Relaxed surfaces of CsZnF4 (P4/mmm)

Miller indices refer to the conventional cell with roughly a = 4.1 Å, c = 6.0 Å. A slab's termination, or an adsorbate's site, needn't be the most stable one. Unless it was free, the lattice is the bulk crystal's, which may come from another functional.

A (001) slab (4 Cs, 16 F and 4 Zn atoms), relaxed in r2SCAN:
24
Lattice="5.5997 0 0 0 5.5997 0 0 0 28.8287" pbc="T T F"
Cs 2.8 0 8.802
F 0 0 9.458
F 2.8 2.8 9.458
Zn 0 0 11.302
F 1.425 1.375 11.334
F 4.174 1.375 11.334
Zn 2.8 2.8 11.302
F 1.425 4.225 11.334
F 4.174 4.225 11.334
F 0 0 13.149
F 2.8 2.8 13.149
Cs 2.8 0 14.399
Cs 0 2.8 14.425
F 0 0 15.679
F 2.8 2.8 15.679
Zn 0 0 17.525
F 1.375 1.425 17.494
F 4.225 1.425 17.494
Zn 2.8 2.8 17.525
F 1.375 4.174 17.494
F 4.225 4.174 17.494
F 0 0 19.37
F 2.8 2.8 19.37
Cs 0 2.8 20.027
